Relaxed structures from a DFT study of WF6 adsorbed on bare Cu2O(111)

They can include metastable forms and reference structures, such as a clean host or a free molecule. Learned potentials proposed many of the starting structures, and made any amorphous part.

A slab (Cu64F6O32W), relaxed in r2SCAN+rVV10 with the first 48 atoms held:
103
Lattice="11.9648 0 0 -5.9824 10.3618 0 0 0 30" pbc="T T F"
O 3.5 1.739 5
O 9.482 1.739 5
O 0.509 6.92 5
O 6.491 6.92 5
Cu -1.04 2.603 5.627
Cu 4.942 2.603 5.627
Cu -4.031 7.784 5.627
Cu 1.951 7.784 5.627
Cu 3.378 0.077 5.687
Cu 9.361 0.077 5.687
Cu 2.124 2.662 5.716
Cu 8.107 2.662 5.716
Cu 0.387 5.258 5.687
Cu 6.369 5.258 5.687
Cu -0.867 7.843 5.716
Cu 5.116 7.843 5.716
O 0.505 3.472 6.111
O 6.487 3.472 6.111
O -2.486 8.653 6.111
O 3.496 8.653 6.111
Cu -2.011 4.684 6.224
Cu 3.971 4.684 6.224
Cu -5.002 9.865 6.224
Cu 0.98 9.865 6.224
O -0.15 0.395 7.472
O 5.833 0.395 7.472
O -3.141 5.576 7.472
O 2.841 5.576 7.472
Cu 0.05 3.676 7.914
Cu 6.032 3.676 7.914
Cu -2.941 8.857 7.914
Cu 3.041 8.857 7.914
Cu 1.334 1.229 8.211
Cu 4.325 1.218 8.158
Cu 7.316 1.229 8.211
Cu 10.307 1.218 8.158
Cu -1.658 6.41 8.211
Cu 1.334 6.399 8.158
Cu 4.325 6.41 8.211
Cu 7.316 6.399 8.158
Cu 2.772 3.872 8.253
Cu 8.754 3.872 8.253
Cu -0.219 9.053 8.253
Cu 5.763 9.053 8.253
O 2.842 2.11 8.836
O 8.824 2.11 8.836
O -0.149 7.291 8.836
O 5.833 7.291 8.836
O 5.775 3.747 9.746
O -0.205 3.98 9.73
O -3.326 8.934 9.728
O 2.786 9.028 9.751
Cu 1.22 9.854 10.317
Cu 5.703 2.015 10.407
Cu 1.334 4.753 10.438
Cu -1.824 9.766 10.439
Cu -4.741 9.961 10.35
Cu 4.265 9.969 10.362
Cu -0.185 2.282 10.467
Cu 4.312 4.623 10.472
Cu 7.255 4.587 10.493
Cu -1.722 4.748 10.475
Cu -3.283 7.234 10.472
Cu 2.84 7.315 10.454
Cu 2.752 1.982 10.665
Cu 8.924 2.052 10.668
Cu 5.766 7.053 10.661
Cu -0.148 7.484 10.65
O 5.664 0.28 11.04
O -0.239 0.533 11.008
O 2.857 5.581 11.118
O 8.709 5.516 11.188
Cu -0.126 5.642 12.327
O 2.617 1.871 12.498
O 9.122 1.987 12.505
O 5.696 6.788 12.493
O -0.12 7.56 12.479
Cu 5.839 9.771 12.525
Cu 6.71 0.305 12.627
Cu 1.244 3.11 12.646
Cu -1.44 3.154 12.744
Cu 2.467 0.051 12.815
Cu 4.284 2.621 12.783
Cu 5.779 4.982 12.813
Cu -1.831 8.159 12.801
Cu 7.434 2.645 12.857
Cu -2.673 5.515 12.939
Cu 2.453 5.493 12.908
Cu 7.165 7.804 12.936
Cu 9.104 0.209 13.01
Cu 4.321 7.906 12.987
Cu 1.487 8.308 12.971
O 5.847 3.28 13.388
O -3.39 8.746 13.493
O -0.061 4.133 13.578
O 3.022 8.913 13.701
F 1.848 5.215 14.661
F -1.972 5.332 14.674
F 0.028 6.632 15.202
W -0.086 4.781 15.379
F -1.078 3.198 15.587
F 1.125 3.92 16.453
F -0.934 5.243 16.955

A slab (Cu64F6O32W), relaxed in r2SCAN+rVV10 with the first 48 atoms held:
103
Lattice="11.9648 0 0 -5.9824 10.3618 0 0 0 30" pbc="T T F"
O 3.5 1.739 5
O 9.482 1.739 5
O 0.509 6.92 5
O 6.491 6.92 5
Cu -1.04 2.603 5.627
Cu 4.942 2.603 5.627
Cu -4.031 7.784 5.627
Cu 1.951 7.784 5.627
Cu 3.378 0.077 5.687
Cu 9.361 0.077 5.687
Cu 2.124 2.662 5.716
Cu 8.107 2.662 5.716
Cu 0.387 5.258 5.687
Cu 6.369 5.258 5.687
Cu -0.867 7.843 5.716
Cu 5.116 7.843 5.716
O 0.505 3.472 6.111
O 6.487 3.472 6.111
O -2.486 8.653 6.111
O 3.496 8.653 6.111
Cu -2.011 4.684 6.224
Cu 3.971 4.684 6.224
Cu -5.002 9.865 6.224
Cu 0.98 9.865 6.224
O -0.15 0.395 7.472
O 5.833 0.395 7.472
O -3.141 5.576 7.472
O 2.841 5.576 7.472
Cu 0.05 3.676 7.914
Cu 6.032 3.676 7.914
Cu -2.941 8.857 7.914
Cu 3.041 8.857 7.914
Cu 1.334 1.229 8.211
Cu 4.325 1.218 8.158
Cu 7.316 1.229 8.211
Cu 10.307 1.218 8.158
Cu -1.658 6.41 8.211
Cu 1.334 6.399 8.158
Cu 4.325 6.41 8.211
Cu 7.316 6.399 8.158
Cu 2.772 3.872 8.253
Cu 8.754 3.872 8.253
Cu -0.219 9.053 8.253
Cu 5.763 9.053 8.253
O 2.842 2.11 8.836
O 8.824 2.11 8.836
O -0.149 7.291 8.836
O 5.833 7.291 8.836
O 5.777 3.745 9.746
O -0.206 3.978 9.73
O -3.325 8.932 9.728
O 2.786 9.028 9.751
Cu 1.22 9.854 10.317
Cu 5.704 2.014 10.407
Cu 1.333 4.753 10.436
Cu -1.824 9.765 10.439
Cu -4.74 9.959 10.351
Cu 4.266 9.969 10.361
Cu -0.185 2.28 10.467
Cu 4.313 4.621 10.471
Cu 7.257 4.586 10.494
Cu -1.722 4.747 10.476
Cu -3.283 7.233 10.473
Cu 2.84 7.315 10.453
Cu 2.754 1.979 10.665
Cu 8.925 2.05 10.668
Cu 5.764 7.051 10.661
Cu -0.147 7.484 10.65
O 5.663 0.279 11.041
O -0.238 0.532 11.008
O 2.858 5.58 11.115
O 8.71 5.515 11.191
Cu -0.126 5.643 12.328
O 2.62 1.866 12.498
O 9.125 1.984 12.505
O 5.692 6.784 12.493
O -0.12 7.561 12.479
Cu 5.833 9.767 12.524
Cu 6.71 0.304 12.628
Cu 1.248 3.105 12.647
Cu -1.436 3.15 12.743
Cu 2.466 0.046 12.813
Cu 4.287 2.618 12.783
Cu 5.779 4.979 12.813
Cu -1.834 8.156 12.801
Cu 7.436 2.642 12.858
Cu -2.671 5.509 12.942
Cu 2.456 5.493 12.905
Cu 7.161 7.8 12.935
Cu 9.105 0.206 13.011
Cu 4.318 7.902 12.989
Cu 1.487 8.307 12.972
O 5.85 3.277 13.389
O -3.393 8.741 13.492
O -0.056 4.131 13.574
O 3.021 8.911 13.703
F 1.852 5.215 14.659
F -1.969 5.318 14.677
F 0.026 6.626 15.204
W -0.078 4.774 15.377
F -1.061 3.185 15.583
F 1.136 3.918 16.452
F -0.929 5.228 16.955

A slab (Cu64F6O32W), relaxed in r2SCAN+rVV10 with the first 48 atoms held:
103
Lattice="11.9648 0 0 -5.9824 10.3618 0 0 0 30" pbc="T T F"
O 3.5 1.739 5
O 9.482 1.739 5
O 0.509 6.92 5
O 6.491 6.92 5
Cu -1.04 2.603 5.627
Cu 4.942 2.603 5.627
Cu -4.031 7.784 5.627
Cu 1.951 7.784 5.627
Cu 3.378 0.077 5.687
Cu 9.361 0.077 5.687
Cu 2.124 2.662 5.716
Cu 8.107 2.662 5.716
Cu 0.387 5.258 5.687
Cu 6.369 5.258 5.687
Cu -0.867 7.843 5.716
Cu 5.116 7.843 5.716
O 0.505 3.472 6.111
O 6.487 3.472 6.111
O -2.486 8.653 6.111
O 3.496 8.653 6.111
Cu -2.011 4.684 6.224
Cu 3.971 4.684 6.224
Cu -5.002 9.865 6.224
Cu 0.98 9.865 6.224
O -0.15 0.395 7.472
O 5.833 0.395 7.472
O -3.141 5.576 7.472
O 2.841 5.576 7.472
Cu 0.05 3.676 7.914
Cu 6.032 3.676 7.914
Cu -2.941 8.857 7.914
Cu 3.041 8.857 7.914
Cu 1.334 1.229 8.211
Cu 4.325 1.218 8.158
Cu 7.316 1.229 8.211
Cu 10.307 1.218 8.158
Cu -1.658 6.41 8.211
Cu 1.334 6.399 8.158
Cu 4.325 6.41 8.211
Cu 7.316 6.399 8.158
Cu 2.772 3.872 8.253
Cu 8.754 3.872 8.253
Cu -0.219 9.053 8.253
Cu 5.763 9.053 8.253
O 2.842 2.11 8.836
O 8.824 2.11 8.836
O -0.149 7.291 8.836
O 5.833 7.291 8.836
O 5.776 3.747 9.746
O -0.205 3.979 9.73
O -3.325 8.934 9.728
O 2.786 9.027 9.751
Cu 1.221 9.854 10.316
Cu 5.704 2.015 10.407
Cu 1.333 4.753 10.438
Cu -1.824 9.767 10.439
Cu -4.74 9.961 10.351
Cu 4.266 9.969 10.36
Cu -0.185 2.282 10.468
Cu 4.312 4.621 10.473
Cu 7.257 4.587 10.493
Cu -1.721 4.747 10.476
Cu -3.282 7.234 10.472
Cu 2.84 7.315 10.454
Cu 2.752 1.984 10.665
Cu 8.926 2.05 10.668
Cu 5.766 7.051 10.661
Cu -0.148 7.484 10.65
O 5.665 0.28 11.041
O -0.238 0.533 11.008
O 2.858 5.58 11.119
O 8.71 5.515 11.188
Cu -0.126 5.641 12.327
O 2.617 1.877 12.499
O 9.127 1.983 12.505
O 5.698 6.786 12.493
O -0.123 7.561 12.479
Cu 5.832 9.771 12.525
Cu 6.711 0.303 12.627
Cu 1.242 3.114 12.649
Cu 2.466 0.057 12.812
Cu 4.286 2.623 12.782
Cu -1.439 3.152 12.751
Cu 5.783 4.98 12.812
Cu -1.834 8.162 12.8
Cu 7.439 2.641 12.858
Cu -2.672 5.518 12.94
Cu 2.453 5.497 12.909
Cu 7.165 7.806 12.934
Cu 9.107 0.204 13.01
Cu 4.321 7.901 12.988
Cu 1.486 8.306 12.972
O 5.852 3.278 13.386
O -3.392 8.752 13.49
O -0.063 4.135 13.583
O 3.022 8.908 13.701
F 1.849 5.22 14.663
F -1.97 5.344 14.676
F 0.031 6.639 15.202
W -0.085 4.788 15.382
F -1.084 3.21 15.593
F 1.126 3.922 16.452
F -0.927 5.254 16.961

A slab (Cu64F6O32W), relaxed in r2SCAN+rVV10 with the first 48 atoms held:
103
Lattice="11.9648 0 0 -5.9824 10.3618 0 0 0 30" pbc="T T F"
O 3.5 1.739 5
O 9.482 1.739 5
O 0.509 6.92 5
O 6.491 6.92 5
Cu -1.04 2.603 5.627
Cu 4.942 2.603 5.627
Cu -4.031 7.784 5.627
Cu 1.951 7.784 5.627
Cu 3.378 0.077 5.687
Cu 9.361 0.077 5.687
Cu 2.124 2.662 5.716
Cu 8.107 2.662 5.716
Cu 0.387 5.258 5.687
Cu 6.369 5.258 5.687
Cu -0.867 7.843 5.716
Cu 5.116 7.843 5.716
O 0.505 3.472 6.111
O 6.487 3.472 6.111
O -2.486 8.653 6.111
O 3.496 8.653 6.111
Cu -2.011 4.684 6.224
Cu 3.971 4.684 6.224
Cu -5.002 9.865 6.224
Cu 0.98 9.865 6.224
O -0.15 0.395 7.472
O 5.833 0.395 7.472
O -3.141 5.576 7.472
O 2.841 5.576 7.472
Cu 0.05 3.676 7.914
Cu 6.032 3.676 7.914
Cu -2.941 8.857 7.914
Cu 3.041 8.857 7.914
Cu 1.334 1.229 8.211
Cu 4.325 1.218 8.158
Cu 7.316 1.229 8.211
Cu 10.307 1.218 8.158
Cu -1.658 6.41 8.211
Cu 1.334 6.399 8.158
Cu 4.325 6.41 8.211
Cu 7.316 6.399 8.158
Cu 2.772 3.872 8.253
Cu 8.754 3.872 8.253
Cu -0.219 9.053 8.253
Cu 5.763 9.053 8.253
O 2.842 2.11 8.836
O 8.824 2.11 8.836
O -0.149 7.291 8.836
O 5.833 7.291 8.836
O 5.782 3.744 9.747
O -0.206 3.976 9.731
O -3.324 8.927 9.728
O 2.786 9.03 9.751
Cu 1.22 9.854 10.317
Cu 5.706 2.012 10.408
Cu 1.334 4.751 10.433
Cu 2.84 7.316 10.45
Cu -1.824 9.761 10.44
Cu -4.738 9.955 10.351
Cu 4.267 9.969 10.361
Cu -0.183 2.277 10.465
Cu 4.317 4.621 10.467
Cu 7.261 4.585 10.497
Cu -1.721 4.746 10.479
Cu -3.281 7.229 10.476
Cu 2.76 1.972 10.665
Cu 8.925 2.05 10.668
Cu 5.764 7.05 10.66
Cu -0.147 7.483 10.65
O 5.663 0.277 11.042
O -0.235 0.529 11.009
O 2.86 5.579 11.108
O 8.712 5.513 11.199
Cu -0.117 5.643 12.331
O 2.631 1.852 12.497
O 9.126 1.982 12.505
O 5.688 6.781 12.492
O -0.119 7.559 12.479
Cu 5.834 9.763 12.524
Cu 6.71 0.303 12.628
Cu 1.258 3.091 12.637
Cu -1.43 3.142 12.741
Cu 2.471 0.034 12.815
Cu 4.294 2.611 12.787
Cu 5.776 4.976 12.815
Cu -1.833 8.15 12.804
Cu 7.438 2.64 12.861
Cu -2.659 5.5 12.948
Cu 2.469 5.48 12.9
Cu 7.158 7.794 12.937
Cu 9.106 0.205 13.012
Cu 4.316 7.899 12.99
Cu 1.487 8.305 12.974
O 5.853 3.276 13.395
O -3.394 8.73 13.497
O -0.043 4.121 13.562
O 3.021 8.91 13.706
F 1.873 5.187 14.654
F -1.948 5.306 14.678
F 0.055 6.602 15.209
W -0.057 4.749 15.371
F -1.045 3.162 15.565
F 1.155 3.879 16.437
F -0.902 5.196 16.953

A slab (Cu64F6O32W), relaxed in r2SCAN+rVV10 with the first 48 atoms held:
103
Lattice="11.9648 0 0 -5.9824 10.3618 0 0 0 30" pbc="T T F"
O 3.5 1.739 5
O 9.482 1.739 5
O 0.509 6.92 5
O 6.491 6.92 5
Cu -1.04 2.603 5.627
Cu 4.942 2.603 5.627
Cu -4.031 7.784 5.627
Cu 1.951 7.784 5.627
Cu 3.378 0.077 5.687
Cu 9.361 0.077 5.687
Cu 2.124 2.662 5.716
Cu 8.107 2.662 5.716
Cu 0.387 5.258 5.687
Cu 6.369 5.258 5.687
Cu -0.867 7.843 5.716
Cu 5.116 7.843 5.716
O 0.505 3.472 6.111
O 6.487 3.472 6.111
O -2.486 8.653 6.111
O 3.496 8.653 6.111
Cu -2.011 4.684 6.224
Cu 3.971 4.684 6.224
Cu -5.002 9.865 6.224
Cu 0.98 9.865 6.224
O -0.15 0.395 7.472
O 5.833 0.395 7.472
O -3.141 5.576 7.472
O 2.841 5.576 7.472
Cu 0.05 3.676 7.914
Cu 6.032 3.676 7.914
Cu -2.941 8.857 7.914
Cu 3.041 8.857 7.914
Cu 1.334 1.229 8.211
Cu 4.325 1.218 8.158
Cu 7.316 1.229 8.211
Cu 10.307 1.218 8.158
Cu -1.658 6.41 8.211
Cu 1.334 6.399 8.158
Cu 4.325 6.41 8.211
Cu 7.316 6.399 8.158
Cu 2.772 3.872 8.253
Cu 8.754 3.872 8.253
Cu -0.219 9.053 8.253
Cu 5.763 9.053 8.253
O 2.842 2.11 8.836
O 8.824 2.11 8.836
O -0.149 7.291 8.836
O 5.833 7.291 8.836
O 5.753 3.731 9.748
O -0.184 3.918 9.74
O -3.308 8.868 9.731
O 2.787 9.098 9.74
Cu 4.295 4.743 10.287
Cu -4.729 9.921 10.293
Cu 1.198 9.862 10.321
Cu 5.69 1.995 10.4
Cu -0.159 2.204 10.447
Cu -1.72 4.688 10.433
Cu 1.314 4.813 10.376
Cu -3.276 7.153 10.44
Cu 2.841 7.386 10.448
Cu -1.81 9.698 10.431
Cu 4.284 9.984 10.38
Cu 7.245 4.548 10.49
Cu 2.771 1.831 10.662
Cu 8.927 2.133 10.67
Cu 5.766 7.007 10.661
Cu -0.041 7.351 10.665
O 2.832 5.646 11.038
O 5.632 0.264 11.055
O -0.197 0.469 11.059
O 8.715 5.446 11.17
Cu 3.109 4.387 12.43
O 2.674 1.461 12.488
O 9.063 2.172 12.513
O 5.66 6.626 12.482
O 0.079 7.435 12.504
Cu 6.07 9.576 12.451
Cu 6.696 0.322 12.623
Cu 1.389 2.735 12.837
Cu -1.367 3.146 12.809
Cu 0.105 5.605 12.795
Cu -1.669 7.935 12.82
Cu 9.091 0.376 12.941
Cu 7.327 2.67 12.9
Cu 5.571 4.818 12.873
Cu -2.504 5.497 12.89
Cu 4.378 7.894 12.871
Cu 1.627 8.365 12.881
Cu -3.418 10.025 12.883
Cu 4.232 2.335 12.953
Cu 7.2 7.528 12.96
O 0.156 3.909 13.406
O 5.716 3.146 13.55
O -3.276 8.349 13.537
O 3.166 9.043 13.54
F -2.312 5.572 14.868
F 7.048 5.651 15.053
F 8.341 3.387 15.31
W 8.379 5.018 16.202
F -3.472 6.7 16.936
F -2.187 4.397 17.227
F 7.157 4.484 17.462

A slab (Cu64F6O32W), relaxed in r2SCAN+rVV10 with the first 48 atoms held:
103
Lattice="11.9648 0 0 -5.9824 10.3618 0 0 0 30" pbc="T T F"
O 3.5 1.739 5
O 9.482 1.739 5
O 0.509 6.92 5
O 6.491 6.92 5
Cu -1.04 2.603 5.627
Cu 4.942 2.603 5.627
Cu -4.031 7.784 5.627
Cu 1.951 7.784 5.627
Cu 3.378 0.077 5.687
Cu 9.361 0.077 5.687
Cu 2.124 2.662 5.716
Cu 8.107 2.662 5.716
Cu 0.387 5.258 5.687
Cu 6.369 5.258 5.687
Cu -0.867 7.843 5.716
Cu 5.116 7.843 5.716
O 0.505 3.472 6.111
O 6.487 3.472 6.111
O -2.486 8.653 6.111
O 3.496 8.653 6.111
Cu -2.011 4.684 6.224
Cu 3.971 4.684 6.224
Cu -5.002 9.865 6.224
Cu 0.98 9.865 6.224
O -0.15 0.395 7.472
O 5.833 0.395 7.472
O -3.141 5.576 7.472
O 2.841 5.576 7.472
Cu 0.05 3.676 7.914
Cu 6.032 3.676 7.914
Cu -2.941 8.857 7.914
Cu 3.041 8.857 7.914
Cu 1.334 1.229 8.211
Cu 4.325 1.218 8.158
Cu 7.316 1.229 8.211
Cu 10.307 1.218 8.158
Cu -1.658 6.41 8.211
Cu 1.334 6.399 8.158
Cu 4.325 6.41 8.211
Cu 7.316 6.399 8.158
Cu 2.772 3.872 8.253
Cu 8.754 3.872 8.253
Cu -0.219 9.053 8.253
Cu 5.763 9.053 8.253
O 2.842 2.11 8.836
O 8.824 2.11 8.836
O -0.149 7.291 8.836
O 5.833 7.291 8.836
O 5.755 3.735 9.748
O -0.185 3.913 9.738
O -3.312 8.867 9.73
O 2.78 9.095 9.738
Cu 4.294 4.743 10.286
Cu -4.731 9.922 10.292
Cu 1.193 9.86 10.324
Cu 5.69 2 10.4
Cu -0.165 2.199 10.444
Cu -1.715 4.685 10.441
Cu 1.311 4.81 10.376
Cu -3.272 7.156 10.447
Cu 2.835 7.384 10.45
Cu -1.812 9.698 10.427
Cu 4.277 9.981 10.38
Cu 7.246 4.557 10.487
Cu 2.771 1.826 10.661
Cu 8.918 2.129 10.671
Cu 5.759 6.998 10.66
Cu -0.055 7.363 10.665
O 2.829 5.643 11.036
O 5.627 0.268 11.052
O -0.202 0.464 11.057
O 8.72 5.446 11.171
Cu 3.111 4.383 12.428
Cu 6.058 9.556 12.439
O 2.669 1.455 12.485
O 9.055 2.166 12.514
O 5.639 6.613 12.478
O 0.05 7.447 12.504
Cu 6.684 0.328 12.626
Cu 1.386 2.734 12.821
Cu -1.375 3.144 12.791
Cu 0.088 5.616 12.778
Cu -1.698 7.941 12.825
Cu 9.08 0.37 12.94
Cu 7.325 2.666 12.916
Cu 5.561 4.81 12.889
Cu -2.568 5.495 12.909
Cu 4.359 7.883 12.866
Cu 1.604 8.366 12.88
Cu -3.437 10.024 12.887
Cu 4.227 2.326 12.955
Cu 7.173 7.515 12.977
O 0.152 3.914 13.367
O -3.306 8.349 13.54
O 3.15 9.035 13.532
O 5.709 3.135 13.553
F -2.307 5.544 14.839
F 7.023 5.696 14.98
F 8.267 3.42 15.325
W 8.331 5.067 16.193
F -3.494 6.786 16.829
F -2.276 4.412 17.261
F 7.07 4.62 17.459
